Cubic Sc3BiO from first principles

Sc3BiO was derived from Sc3InO (Pm-3m; itself a constructed crystal) by replacing In by Bi.

Method
Structure relaxed by r2SCAN in the program VASP. Relaxed separately: the hybrid HSE06 (VASP), PBEsol (VASP) and the machine-learned potential MACE-MPA-0.

Computing times, on virtual CPUs of a shared AMD EPYC server
Method | k-points | One run
r2SCAN (VASP) | 8×8×8 | 2.4 min on 1 CPU
PBEsol (VASP) | 8×8×8 | 64 s on 1 CPU
LAK (VASP) | 8×8×8 | 3.8 min on 1 CPU
MS1 (VASP) | 8×8×8 | 4.1 min on 1 CPU
HSE06 (VASP) | 8×8×8 | 17 min on 16 CPUs
MACE-MPA-0 | n/a | under 1 s on 1 CPU
One run is the wall time to compute the 5-atom cell from scratch, at fixed geometry with those k-points, plus any analysis of its bands, orbitals and charges, which differs between methods. HSE06 (VASP) takes its exact exchange from every second k-point along each axis.

A machine-learned potential finds that this structure, once disturbed, distorts and gains at least 24 meV per atom. HSE06 tends to make a metal's bands too wide and its moments too large, so a GGA is often nearer to measurement. The density of states is a broadened average over interpolated bands, and can be 20% or more from the value at the Fermi level itself.

Structure
The crystal is cubic (Pm-3m). Its primitive cell in fractional coordinates:
a, b, c = 4.493, 4.493, 4.493 Å; α, β, γ = 90°, 90°, 90°
O 0.5 0.5 0.5
Sc 0 0.5 0.5
Sc 0.5 0 0.5
Sc 0.5 0.5 0
Bi 0 0 0

Stability
At 0 K, r2SCAN finds it unstable against strain.

Properties
Property | Method and value
Formation energy (eV/atom) | r2SCAN gives −1.449, HSE06 gives −1.333, PBEsol gives −1.453, MACE-MPA-0 gives −1.420
Volume per atom (Å³) | r2SCAN gives 18.14, HSE06 gives 18.04, PBEsol gives 17.60, MACE-MPA-0 gives 18.44
Density of states at E_F (states/eV per atom) | r2SCAN gives 1.11, HSE06 gives 0.85, PBEsol gives 1.12
Highest phonon at Γ (cm⁻¹) | PBEsol gives 409, MACE-MPA-0 gives 326

It has no band gap in r2SCAN, and the states at the Fermi level are mainly Sc d. It has none in HSE06 either.